Relaxed surfaces of Hg14CdTe15 (Pm)

Miller indices refer to the conventional cell with roughly a = 20.1 Å, b = 4.6 Å, c = 26.3 Å, beta = 73.8°. A slab's termination, or an adsorbate's site, needn't be the most stable one. Unless it was free, the lattice is the bulk crystal's, which may come from another functional.

A (001) slab (2 Cd, 28 Hg and 30 Te atoms), relaxed in r2SCAN+rVV10 with the first 40 atoms held:
60
Lattice="4.5999 0 0 0 19.9582 0 0 0 37.4925" pbc="T T F"
Te 2.3 16.324 11.628
Hg 2.3 8.087 11.732
Te 0 6.376 11.83
Hg 0 17.752 12.345
Te 0 12.504 13.013
Te 2.3 2.69 13.057
Hg 2.3 14.066 13.309
Hg 0 4.212 13.686
Te 2.3 8.947 14.523
Hg 2.3 0.603 14.878
Te 0 18.926 14.857
Hg 0 10.509 15.003
Te 2.3 15.192 15.998
Te 0 5.249 16.284
Hg 2.3 6.879 16.366
Hg 0 16.672 16.64
Te 2.3 1.585 17.604
Te 0 11.495 17.668
Hg 2.3 13.103 17.826
Hg 0 3.11 18.154
Te 2.3 7.896 19.102
Te 0 17.791 19.219
Cd 2.3 19.399 19.397
Cd 0 9.43 19.598
Te 2.3 14.188 20.512
Te 0 4.188 20.759
Hg 2.3 5.802 20.933
Hg 0 15.691 21.149
Te 2.3 0.458 22.057
Te 0 10.469 22.241
Hg 2.3 12.103 22.317
Hg 0 1.996 22.554
Te 2.3 6.78 23.676
Te 0 16.725 23.752
Hg 2.3 18.365 23.96
Hg 0 8.332 24.1
Te 2.3 13.272 25.008
Te 0 3.022 25.176
Hg 2.3 4.61 25.468
Hg 0 14.786 25.866
Te 2.3 17.373 7.08
Hg 0 18.351 8.239
Te 2.3 3.729 8.416
Te 0 13.649 8.477
Hg 2.3 15.175 8.885
Hg 0 4.741 9.617
Te 2.3 9.948 9.765
Hg 2.3 1.652 10.239
Hg 0 11.512 10.254
Te 0 0.042 10.468
Hg 2.3 10.879 26.248
Te 2.3 19.401 26.595
Te 0 9.406 26.842
Hg 0 0.999 27.175
Hg 0 6.84 27.811
Hg 2.3 16.999 27.937
Te 2.3 5.399 28.319
Te 0 15.546 28.532
Hg 2.3 2.864 29.467
Te 0 1.44 29.967

A (101) slab (4 Cd, 56 Hg and 60 Te atoms), relaxed in r2SCAN+rVV10 with the first 62 atoms held:
120
Lattice="9.1999 0 0 0 28.1808 0 0 0 32.1366" pbc="T T F"
Hg 2.3 21.687 11.396
Hg 6.9 21.687 11.396
Te 2.3 1.108 11.832
Te 6.9 1.108 11.832
Te 0 13.203 12.252
Te 4.6 13.203 12.252
Cd 0 5.937 12.406
Cd 4.6 5.937 12.406
Te 2.3 24.562 12.595
Te 6.9 24.562 12.595
Hg 2.3 17.79 12.732
Hg 6.9 17.79 12.732
Hg 0 1.413 13.411
Hg 4.6 1.413 13.411
Te 0 8.581 13.405
Te 4.6 8.581 13.405
Hg 0 25.524 13.725
Hg 4.6 25.524 13.725
Hg 2.3 13.628 13.784
Hg 6.9 13.628 13.784
Te 2.3 20.56 14.009
Te 6.9 20.56 14.009
Te 0 4.026 14.506
Te 4.6 4.026 14.506
Hg 2.3 9.151 14.917
Hg 6.9 9.151 14.917
Te 2.3 16.134 15.066
Te 6.9 16.134 15.066
Hg 0 20.045 15.451
Hg 4.6 20.045 15.451
Te 0 27.613 15.57
Te 4.6 27.613 15.57
Hg 2.3 4.68 16.005
Hg 6.9 4.68 16.005
Te 2.3 11.714 15.983
Te 6.9 11.714 15.983
Hg 2.3 0.6 16.662
Hg 6.9 0.6 16.662
Hg 0 16.122 16.665
Hg 4.6 16.122 16.665
Te 2.3 7.22 17.078
Te 6.9 7.22 17.078
Hg 0 11.792 17.594
Hg 4.6 11.792 17.594
Te 0 18.822 17.879
Te 4.6 18.822 17.879
Te 2.3 2.783 18.243
Te 6.9 2.783 18.243
Hg 0 7.314 18.707
Hg 4.6 7.314 18.707
Te 0 14.388 18.828
Te 4.6 14.388 18.828
Hg 2.3 19.729 19.293
Hg 6.9 19.729 19.293
Te 0 9.973 19.738
Te 4.6 9.973 19.738
Hg 0 2.682 19.981
Hg 4.6 2.682 19.981
Hg 2.3 15.092 20.304
Hg 6.9 15.092 20.304
Te 2.3 22.317 20.257
Te 6.9 22.317 20.257
Te 0 5.745 7.119
Te 4.601 5.745 7.12
Te 0 3.041 8.025
Te 4.6 3.041 8.025
Hg 2.3 6.845 8.378
Hg 6.901 6.848 8.378
Te 2.3 14.779 8.465
Te 6.9 14.779 8.465
Hg 2.3 12.182 8.888
Hg 6.899 12.182 8.888
Te 0 26.649 8.937
Te 4.6 26.648 8.937
Hg 4.598 24.025 9.298
Hg 9.198 24.026 9.298
Hg 2.3 3.05 9.731
Hg 6.9 3.051 9.731
Te 2.3 9.641 9.684
Te 6.9 9.642 9.685
Te 4.598 21.408 9.773
Te 9.198 21.409 9.773
Hg 0 15.218 10.152
Hg 4.6 15.216 10.152
Hg 2.3 26.703 10.655
Hg 6.9 26.703 10.655
Te 2.3 5.614 10.935
Te 6.9 5.614 10.935
Te 0 17.816 11.155
Te 4.6 17.815 11.156
Hg 0.001 10.498 11.321
Hg 4.6 10.496 11.324
Te 9.173 5.442 20.703
Te 4.655 5.495 20.927
Te 1.397 17.573 21.169
Te 6.012 17.586 21.162
Cd 2.301 10.543 21.299
Cd 6.9 10.576 21.306
Hg 4.59 21.609 21.73
Hg 9.189 21.609 21.731
Te 0.002 0.708 21.89
Te 4.617 1.086 22.239
Hg 2.244 6.096 22.251
Hg 7.016 6.236 22.365
Te 2.695 13.13 22.422
Te 6.632 13.13 22.511
Hg 0.064 13.09 22.722
Hg 2.145 2.156 22.978
Hg 7.076 2.186 22.988
Hg 2.713 18.971 23.072
Hg 7.307 18.985 23.081
Te 1.922 8.628 23.454
Te 7.193 8.765 23.568
Hg 4.549 8.886 23.713
Te 0.189 20.325 24.147
Te 4.782 20.324 24.147
Te 1.412 4.311 24.538
Te 7.843 4.325 24.554
Hg 4.034 11.505 25.243
Hg 0.722 11.406 25.34

A (112) slab (6 Cd, 84 Hg and 90 Te atoms), relaxed in r2SCAN+rVV10 with the first 64 atoms held:
180
Lattice="20.4814 0 0 9.3764 26.3057 0 0 0 27.3377" pbc="T T F"
Te 13.551 4.562 11.497
Te 3.163 4.677 11.495
Hg 21.529 6.571 11.533
Hg 11.594 6.509 11.589
Te 5.249 12.417 11.768
Hg 23.694 14.303 11.823
Te 15.524 12.689 11.855
Hg 13.44 14.62 11.911
Te 17.533 20.318 12.078
Te 27.741 20.393 12.091
Hg 15.418 22.175 12.105
Hg 25.851 22.545 12.258
Hg 7.855 4.189 12.48
Te 22.594 9.095 12.515
Te 12.514 9.127 12.563
Hg 10.481 11.006 12.617
Hg 20.65 11.131 12.635
Te 24.751 16.817 12.801
Te 14.49 17.056 12.864
Hg 22.72 18.681 12.85
Hg 12.355 18.916 12.888
Te 16.164 24.804 13.041
Hg 4.502 0.613 13.102
Te 19.546 5.473 13.198
Te 26.641 25.027 13.162
Te 9.451 6.174 13.434
Hg 17.774 7.518 13.361
Hg 7.227 8.127 13.463
Te 11.437 13.565 13.583
Te 21.61 13.631 13.586
Cd 9.348 15.422 13.617
Cd 19.599 15.614 13.675
Hg 21.536 22.552 13.681
Te 23.859 21.194 13.847
Te 13.354 21.372 13.835
Hg 11.478 23.501 13.998
Te 6.3 2.579 14.099
Hg 3.991 4.572 14.12
Hg 14.039 5.05 14.211
Te 18.611 10.147 14.319
Te 8.37 10.468 14.412
Hg 16.596 12.047 14.383
Hg 6.174 12.322 14.419
Te 10.339 17.914 14.572
Te 20.611 18.089 14.63
Hg 8.34 19.87 14.656
Hg 18.528 20.009 14.683
Te 11.904 26.076 14.842
Te 5.318 6.907 15.11
Hg 3.118 8.662 15.088
Te 15.589 7.099 15.173
Hg 13.481 9.016 15.219
Te 17.587 14.612 15.36
Te 7.265 14.73 15.374
Hg 15.547 16.502 15.415
Hg 17.05 23.745 15.405
Hg 25.7 16.715 15.455
Hg 27.563 23.737 15.468
Te 9.422 22.305 15.617
Te 19.563 22.568 15.668
Te 12.518 3.322 15.805
Te 2.13 3.437 15.802
Hg 20.496 5.331 15.84
Hg 10.561 5.268 15.896
Te 6.008 13.563 7.27
Te 16.863 13.956 7.265
Te 8.364 21.873 7.252
Te 14.303 5.861 7.437
Te 19.077 21.579 7.522
Hg 14.112 8.456 7.643
Hg 26.056 16.109 7.78
Te 23.439 10.245 7.937
Hg 29.07 24.334 8.149
Te 14.187 11.065 8.156
Te 17.696 25.549 8.225
Hg 14.993 15.608 8.269
Te 26.347 18.699 8.334
Hg 16.641 22.205 8.347
Hg 23.217 12.83 8.38
Te 15.667 18.343 8.385
Te 10.862 7.297 8.843
Te 20.584 6.815 8.925
Hg 9.089 5.369 9.146
Hg 11.734 11.546 9.054
Hg 6.02 0.16 9.157
Te 12.491 14.679 9.222
Te 23.152 15.395 9.196
Hg 20.241 9.379 9.304
Hg 13.613 19.823 9.342
Hg 24.07 19.876 9.322
Te 19.936 0.37 9.362
Te 25.033 22.589 9.415
Te 14.26 22.613 9.517
Hg 17.371 12.956 9.721
Te 7.176 3.691 9.79
Hg 8.817 8.832 9.817
Hg 6.909 13.663 9.844
Hg 8.617 21.153 9.823
Hg 15.182 6.336 10.039
Te 19.991 11.96 10.012
Cd 10.751 16.623 9.98
Cd 20.803 16.559 10.033
Te 9.264 11.613 10.093
Hg 19.333 21.303 10.198
Hg 11.458 25.564 10.216
Te 3.916 1.258 10.335
Te 11.102 19.324 10.339
Te 21.593 19.305 10.327
Hg 22.671 23.348 10.262
Hg 3.707 10.237 10.546
Hg 5.398 5.885 10.64
Te 16.904 8.342 10.746
Te 6.27 8.453 10.794
Hg 17.697 24.947 10.827
Te 8.253 15.884 11.038
Hg 16.538 17.787 10.981
Hg 14.773 10.069 11.088
Te 18.463 15.739 11.108
Hg 26.692 17.934 11.088
Te 10.549 23.204 11.268
Te 20.419 23.891 11.548
Hg 28.814 24.888 11.565
Te 4.124 11.257 16.047
Te 14.37 11.539 16.099
Hg 22.415 13.104 16.201
Hg 12.035 13.49 16.295
Te 16.344 19.161 16.273
Te 26.646 19.202 16.372
Hg 14.004 21.042 16.496
Hg 24.508 21.209 16.642
Te 21.356 7.978 16.698
Te 11.203 8.101 16.679
Hg 6.737 2.803 16.872
Te 23.432 15.818 16.875
Hg 19.432 10.359 16.989
Te 13.254 16.012 17.02
Te 18.054 4.29 17.087
Hg 9.118 10.349 17.17
Te 15.023 23.714 17.261
Te 25.484 23.795 17.343
Hg 21.404 17.894 17.387
Hg 10.924 18.105 17.351
Hg 6.514 6.602 17.701
Hg 17.117 6.784 17.717
Hg 12.548 26.173 17.716
Te 8.574 4.654 17.78
Hg 13.788 4.354 17.885
Cd 8.393 14.347 17.974
Cd 18.712 14.304 17.953
Hg 20.316 21.334 18.084
Hg 5.8 11.044 18.224
Hg 16.072 11.06 18.175
Hg 2.686 6.977 18.347
Te 20.774 12.402 18.275
Te 10.497 12.473 18.298
Hg 3.136 3.427 18.448
Hg 17.945 18.531 18.369
Hg 12.949 7.371 18.507
Te 22.735 20.131 18.485
Te 12.418 20.152 18.526
Hg 10.858 22.435 18.468
Hg 14.914 14.71 18.607
Hg 25.093 14.699 18.588
Hg 7.828 18.993 18.612
Te 5.246 1.389 18.652
Hg 16.657 22.316 18.787
Hg 19.86 3.574 18.909
Te 7.451 8.987 18.921
Hg 27.277 22.579 18.869
Te 10.405 25.028 18.931
Te 17.778 9.092 18.98
Te 9.318 16.737 19.163
Te 19.68 16.663 19.226
Te 4.585 5.708 19.609
Te 14.743 5.912 19.816
Te 6.422 13.295 19.849
Te 16.735 13.291 19.845
Te 18.442 20.907 20.101
Te 8.492 21.128 20.218
Te 1.29 2.712 20.426

A (010) slab (6 Cd, 84 Hg and 90 Te atoms), relaxed in r2SCAN+rVV10 with the first 60 atoms held:
180
Lattice="19.9582 0 0 7.5018 25.2783 0 0 0 25.8798" pbc="T T F"
Te 4.875 1.063 11.79
Te 11.256 2.248 11.79
Hg 2.506 2.984 11.79
Te 17.408 3.595 11.79
Hg 9.248 4.144 11.79
Te 3.867 5.501 11.79
Hg 15.589 5.605 11.79
Te 10.192 6.93 11.79
Hg 21.568 7.182 11.79
Te 16.448 8.396 11.79
Hg 8.105 8.751 11.79
Te 22.694 9.871 11.79
Hg 14.381 10.239 11.79
Te 9.087 11.477 11.79
Hg 20.605 11.699 11.79
Te 15.398 12.975 11.79
Cd 6.943 13.27 11.79
Te 21.69 14.386 11.79
Hg 13.304 14.806 11.79
Te 7.96 15.93 11.79
Hg 19.605 16.191 11.79
Te 14.282 17.549 11.79
Hg 5.908 17.833 11.79
Te 20.774 18.881 11.79
Hg 12.112 19.341 11.79
Hg 18.39 20.14 11.79
Te 7.018 20.438 11.79
Hg 24.575 21.773 11.79
Te 12.878 22.127 11.79
Hg 10.532 24.176 11.79
Hg 5.941 2.162 14.09
Te 1.126 2.358 14.09
Hg 12.287 3.468 14.09
Hg 18.912 4.189 14.09
Te 7.578 4.334 14.09
Te 13.877 5.704 14.09
Hg 5.296 6.218 14.09
Te 20.006 6.886 14.09
Hg 11.714 7.559 14.09
Te 6.469 8.73 14.09
Hg 18.011 8.876 14.09
Te 12.75 10.157 14.09
Hg 4.215 10.513 14.09
Te 18.996 11.541 14.09
Hg 10.612 12.027 14.09
Te 5.335 13.092 14.09
Cd 16.932 13.471 14.09
Te 11.689 14.632 14.09
Hg 23.193 15.022 14.09
Te 17.97 16.114 14.09
Hg 9.498 16.427 14.09
Te 24.227 17.625 14.09
Hg 15.834 17.973 14.09
Te 10.524 19.049 14.09
Hg 22.288 19.74 14.09
Te 16.895 20.705 14.09
Hg 8.598 21.14 14.09
Hg 14.317 21.763 14.09
Te 23.098 22.375 14.09
Te 9.035 23.847 14.09
Te 12.839 22.112 6.617
Te 17.521 3.801 6.874
Te 10.453 7.413 6.921
Te 16.635 8.788 6.928
Te 22.835 10.091 6.921
Te 9.2 11.514 6.919
Te 21.804 14.493 6.901
Te 8.169 15.94 6.907
Te 14.564 17.452 6.906
Te 20.715 18.925 6.947
Te 4.819 1.238 7.026
Te 4.037 5.785 6.992
Te 15.538 13.06 6.969
Te 7.232 20.331 6.954
Hg 10.261 4.757 7.184
Hg 16.32 6.115 7.347
Hg 12.776 19.471 7.34
Te 11.004 2.244 7.356
Hg 21.004 11.953 7.796
Cd 7.394 13.407 7.764
Hg 13.717 14.923 7.822
Hg 19.977 16.275 7.83
Hg 6.361 17.785 7.814
Hg 22.037 7.609 7.876
Hg 8.393 8.996 7.875
Hg 14.722 10.538 7.874
Hg 2.781 3.662 7.996
Hg 18.612 19.952 8.142
Hg 25.11 21.403 8.132
Hg 10.667 24.838 8.207
Hg 13.346 22.26 9.174
Hg 18.629 3.918 9.336
Hg 22.143 19.535 9.342
Hg 5.93 2.083 9.388
Te 7.724 4.158 9.382
Te 14.026 5.611 9.382
Hg 11.799 7.292 9.45
Hg 17.979 8.74 9.406
Hg 4.141 10.378 9.394
Hg 10.498 11.901 9.357
Cd 16.875 13.451 9.406
Hg 23.081 14.835 9.37
Hg 9.398 16.338 9.394
Hg 15.631 18.088 9.395
Te 10.743 18.872 9.375
Hg 8.778 20.814 9.399
Te 1.085 2.266 9.5
Hg 12.355 3.401 9.456
Hg 5.475 5.799 9.469
Te 19.999 6.785 9.499
Te 18.942 11.505 9.542
Te 5.309 13.006 9.521
Te 11.621 14.534 9.549
Te 24.181 17.508 9.522
Te 23.012 22.247 9.486
Te 6.342 8.55 9.601
Te 12.656 10.052 9.59
Te 17.86 16.141 9.563
Te 16.644 20.815 9.68
Te 8.813 23.587 9.678
Te 4.832 0.815 16.247
Te 21.486 14.413 16.242
Te 3.821 5.342 16.292
Te 22.622 9.821 16.315
Te 7.909 15.976 16.343
Te 14.108 17.637 16.3
Te 12.783 22.208 16.32
Te 11.062 2.335 16.388
Te 17.402 3.73 16.441
Hg 15.66 5.852 16.443
Te 10.092 7.037 16.367
Te 16.377 8.6 16.373
Te 9.015 11.532 16.357
Te 15.333 13.093 16.37
Hg 19.607 16.544 16.417
Te 6.963 20.476 16.384
Hg 2.239 2.522 16.547
Hg 21.501 7.014 16.481
Hg 7.913 8.856 16.531
Hg 14.203 10.432 16.504
Hg 20.491 11.652 16.513
Cd 6.845 13.339 16.49
Hg 13.143 14.912 16.511
Hg 5.777 17.881 16.505
Te 20.842 19.051 16.474
Hg 18.356 20.145 16.484
Hg 24.479 21.866 16.473
Hg 9.006 4.308 16.565
Hg 11.779 19.483 16.57
Hg 9.768 24.042 16.66
Hg 14.841 21.288 17.706
Hg 6.008 2.594 17.793
Hg 12.568 4.002 17.76
Hg 5.611 6.444 17.997
Hg 4.652 10.607 18.023
Hg 23.518 14.891 17.971
Hg 16.23 17.539 17.989
Hg 19.514 4.357 18.086
Hg 12.136 7.753 18.067
Hg 18.495 8.954 18.134
Hg 11.061 12.099 18.102
Cd 17.468 13.473 18.083
Hg 9.958 16.463 18.113
Hg 8.902 21.064 18.336
Te 22.949 22.241 18.695
Hg 23.357 19.647 18.796
Te 14.024 5.851 18.911
Te 20.231 7.018 18.941
Te 5.446 13.101 18.91
Te 18.251 16.022 18.895
Te 16.967 20.312 18.89
Te 7.52 4.41 18.96
Te 6.559 8.786 18.981
Te 12.901 10.23 18.978
Te 19.203 11.545 18.979
Te 11.834 14.618 18.957
Te 24.589 17.285 19.006
Te 10.67 18.975 19.035
Te 1.61 2.856 19.107
Te 9.738 23.498 19.224

A (112) slab (6 Cd, 84 Hg and 90 Te atoms), relaxed in r2SCAN+rVV10 with the first 65 atoms held:
180
Lattice="20.4814 0 0 9.3764 26.3057 0 0 0 27.1681" pbc="T T F"
Te 10.455 23.546 11.312
Te 20.596 23.808 11.363
Te 13.551 4.562 11.5
Te 3.163 4.677 11.497
Hg 21.529 6.571 11.535
Hg 11.594 6.509 11.591
Te 5.249 12.417 11.77
Hg 23.694 14.303 11.825
Te 15.524 12.689 11.857
Hg 13.44 14.62 11.913
Te 17.533 20.318 12.08
Te 27.741 20.393 12.094
Hg 15.418 22.175 12.107
Hg 25.851 22.545 12.26
Hg 7.855 4.189 12.482
Te 22.594 9.095 12.518
Te 12.514 9.127 12.565
Hg 10.481 11.006 12.619
Hg 20.65 11.131 12.638
Te 24.751 16.817 12.803
Te 14.49 17.056 12.867
Hg 22.72 18.681 12.853
Hg 12.355 18.916 12.89
Te 16.164 24.804 13.043
Hg 4.502 0.613 13.104
Te 19.546 5.473 13.2
Te 26.641 25.027 13.164
Te 9.451 6.174 13.437
Hg 17.774 7.518 13.364
Hg 7.227 8.127 13.466
Te 11.437 13.565 13.585
Te 21.61 13.631 13.588
Cd 9.348 15.422 13.619
Cd 19.599 15.614 13.677
Hg 21.536 22.552 13.683
Te 23.859 21.194 13.849
Te 13.354 21.372 13.837
Hg 11.478 23.501 14.001
Te 6.3 2.579 14.102
Hg 3.991 4.572 14.122
Hg 14.039 5.05 14.213
Te 18.611 10.147 14.322
Te 8.37 10.468 14.414
Hg 16.596 12.047 14.385
Hg 6.174 12.322 14.421
Te 10.339 17.914 14.574
Te 20.611 18.089 14.632
Hg 8.34 19.87 14.658
Hg 18.528 20.009 14.686
Te 11.904 26.076 14.844
Te 5.318 6.907 15.112
Hg 3.118 8.662 15.09
Te 15.589 7.099 15.175
Hg 13.481 9.016 15.222
Te 17.587 14.612 15.362
Te 7.265 14.73 15.376
Hg 15.547 16.502 15.417
Hg 17.05 23.745 15.407
Hg 25.7 16.715 15.457
Hg 27.563 23.737 15.47
Te 9.422 22.305 15.619
Te 19.563 22.568 15.671
Te 12.518 3.322 15.807
Te 2.13 3.437 15.805
Hg 20.496 5.331 15.843
Te 6.383 13.7 6.871
Te 4.894 6.539 7.07
Te 16.876 14.191 7.114
Te 14.402 5.882 7.332
Te 19.012 21.617 7.499
Te 8.16 21.896 7.467
Hg 14.046 8.442 7.611
Hg 26.04 16.051 7.742
Hg 23.13 7.799 7.966
Te 23.978 10.541 8.089
Hg 28.915 24.458 8.085
Te 14.091 11.052 8.16
Hg 14.887 15.713 8.189
Hg 16.655 22.512 8.337
Te 17.74 25.578 8.304
Te 15.777 18.409 8.385
Te 26.331 18.611 8.393
Te 20.669 6.871 8.795
Te 10.696 7.424 8.957
Hg 11.633 11.556 9.035
Hg 22.15 12.322 9.002
Te 19.687 0.589 9.079
Te 23.032 15.016 9.143
Hg 8.97 5.434 9.161
Te 12.47 14.753 9.229
Hg 6.221 0.512 9.268
Hg 13.474 19.303 9.323
Te 25.266 22.577 9.333
Hg 24.136 19.932 9.352
Hg 4.812 5.459 9.502
Hg 19.628 9.208 9.487
Hg 6.423 13.205 9.471
Te 14.218 22.402 9.505
Hg 16.959 13.374 9.634
Te 7.242 3.571 9.844
Hg 8.612 8.999 9.929
Hg 15.141 6.279 9.975
Cd 20.99 16.609 10.022
Te 9.211 11.724 10.135
Te 19.596 11.827 10.062
Cd 10.572 16.557 10.089
Hg 8.84 21.523 10.055
Hg 19.334 21.296 10.168
Hg 22.901 23.326 10.156
Hg 12.688 24.698 10.164
Te 3.842 1.065 10.336
Te 21.637 19.352 10.315
Te 11.027 19.288 10.378
Hg 4.145 9.867 10.714
Te 16.825 8.342 10.76
Te 6.261 7.975 10.87
Hg 17.824 24.936 10.91
Hg 14.658 10.106 10.988
Te 8.157 15.641 11.046
Hg 16.58 17.762 11.026
Te 18.581 15.788 11.062
Hg 6.405 17.849 11.138
Hg 28.644 25.438 11.329
Hg 10.348 5.222 15.973
Te 4.112 11.275 16.002
Te 14.328 11.585 16.026
Hg 22.387 13.119 16.215
Hg 12.003 13.521 16.306
Te 16.337 19.165 16.273
Te 26.659 19.186 16.402
Hg 13.979 21.028 16.5
Te 21.347 8.039 16.649
Hg 24.536 21.196 16.632
Te 11.199 8.094 16.674
Hg 6.748 2.76 16.837
Te 23.423 15.817 16.876
Hg 19.394 10.368 17.028
Te 13.246 16.031 17.011
Hg 9.185 10.318 17.15
Hg 10.913 18.098 17.346
Te 15.016 23.712 17.261
Te 25.482 23.787 17.342
Te 18.429 4.319 17.407
Hg 21.4 17.893 17.393
Hg 6.537 6.693 17.653
Hg 12.555 26.123 17.659
Hg 13.831 4.38 17.848
Hg 17.397 6.722 17.762
Te 8.475 4.628 17.919
Hg 3.687 3.782 18.01
Cd 18.698 14.307 17.971
Cd 8.384 14.351 17.972
Hg 16.011 11.098 18.109
Hg 20.334 21.331 18.09
Hg 5.804 11.063 18.17
Te 20.767 12.412 18.288
Te 10.489 12.477 18.31
Hg 2.628 7.116 18.372
Hg 17.937 18.534 18.368
Hg 10.79 22.38 18.438
Hg 12.973 7.373 18.491
Te 12.408 20.142 18.535
Te 22.747 20.126 18.475
Hg 14.901 14.737 18.608
Hg 25.075 14.689 18.589
Hg 7.831 18.972 18.637
Te 5.176 1.431 18.678
Hg 16.656 22.323 18.787
Te 7.447 9.018 18.928
Hg 27.269 22.57 18.871
Te 10.448 24.984 18.949
Te 17.699 9.15 18.96
Te 9.333 16.724 19.18
Te 19.67 16.67 19.231
Te 4.5 5.831 19.686
Te 14.771 5.923 19.793
Te 6.409 13.282 19.839
Te 16.708 13.298 19.836
Te 18.445 20.917 20.095
Te 8.492 21.128 20.224

A (101) slab (4 Cd, 56 Hg and 60 Te atoms), relaxed in r2SCAN+rVV10 with the first 64 atoms held:
120
Lattice="9.1999 0 0 0 28.1808 0 0 0 32.2826" pbc="T T F"
Hg 0 10.536 11.488
Hg 4.6 10.536 11.488
Hg 2.3 21.687 11.542
Hg 6.9 21.687 11.542
Te 2.3 1.108 11.978
Te 6.9 1.108 11.978
Te 0 13.203 12.398
Te 4.6 13.203 12.398
Cd 0 5.937 12.552
Cd 4.6 5.937 12.552
Te 2.3 24.562 12.741
Te 6.9 24.562 12.741
Hg 2.3 17.79 12.878
Hg 6.9 17.79 12.878
Hg 0 1.413 13.557
Hg 4.6 1.413 13.557
Te 0 8.581 13.55
Te 4.6 8.581 13.55
Hg 2.3 13.628 13.93
Hg 6.9 13.628 13.93
Hg 0 25.524 13.871
Hg 4.6 25.524 13.871
Te 2.3 20.56 14.155
Te 6.9 20.56 14.155
Te 0 4.026 14.652
Te 4.6 4.026 14.652
Hg 2.3 9.151 15.063
Hg 6.9 9.151 15.063
Te 2.3 16.134 15.212
Te 6.9 16.134 15.212
Hg 0 20.045 15.597
Hg 4.6 20.045 15.597
Te 0 27.613 15.716
Te 4.6 27.613 15.716
Te 2.3 11.714 16.129
Te 6.9 11.714 16.129
Hg 2.3 4.68 16.151
Hg 6.9 4.68 16.151
Hg 2.3 0.6 16.808
Hg 6.9 0.6 16.808
Hg 0 16.122 16.811
Hg 4.6 16.122 16.811
Te 2.3 7.22 17.224
Te 6.9 7.22 17.224
Hg 0 11.792 17.74
Hg 4.6 11.792 17.74
Te 0 18.822 18.025
Te 4.6 18.822 18.025
Te 2.3 2.783 18.389
Te 6.9 2.783 18.389
Hg 0 7.314 18.853
Hg 4.6 7.314 18.853
Te 0 14.388 18.974
Te 4.6 14.388 18.974
Hg 2.3 19.729 19.439
Hg 6.9 19.729 19.439
Te 0 9.973 19.884
Te 4.6 9.973 19.884
Hg 0 2.682 20.127
Hg 4.6 2.682 20.127
Hg 2.3 15.092 20.45
Hg 6.9 15.092 20.45
Te 2.3 22.317 20.403
Te 6.9 22.317 20.403
Hg 0 0.256 5.831
Te 4.6 5.747 7.272
Te 0 5.806 7.291
Te 4.6 3.017 8.169
Te 0 3.081 8.158
Hg 2.321 6.869 8.532
Hg 6.879 6.869 8.532
Te 2.301 14.781 8.601
Te 6.899 14.781 8.601
Hg 2.302 12.186 9.039
Hg 6.897 12.186 9.039
Te 0 26.623 9.092
Te 4.6 26.654 9.076
Hg 4.6 24.032 9.439
Hg 0 24.002 9.462
Hg 2.305 3.046 9.867
Hg 6.895 3.046 9.867
Te 2.302 9.655 9.856
Te 6.898 9.655 9.856
Te 0 21.384 9.921
Te 4.6 21.416 9.914
Hg 0 15.215 10.282
Hg 4.6 15.218 10.284
Hg 2.306 26.703 10.801
Hg 6.893 26.703 10.801
Te 2.301 5.612 11.083
Te 6.898 5.612 11.083
Te 0 17.805 11.307
Te 4.6 17.809 11.307
Te 4.6 5.483 20.889
Te 0 5.472 21.026
Cd 2.3 10.53 21.454
Cd 6.9 10.53 21.454
Te 2.294 17.626 21.553
Te 6.906 17.626 21.553
Hg 0 21.793 21.963
Hg 4.6 21.785 21.962
Te 4.6 0.776 22.102
Te 0 1.147 22.431
Hg 2.357 6.192 22.448
Hg 6.843 6.192 22.448
Te 2.626 13.113 22.626
Te 6.574 13.113 22.626
Hg 0 13.111 22.782
Hg 0 18.593 22.881
Hg 4.6 18.576 22.873
Hg 2.458 2.249 23.169
Hg 6.742 2.249 23.169
Te 1.967 8.698 23.671
Te 7.233 8.698 23.671
Hg 4.6 8.872 23.903
Te 0 20.729 24.469
Te 4.6 20.712 24.463
Te 3.215 4.404 24.724
Te 5.985 4.404 24.724
Hg 4.6 11.591 25.299
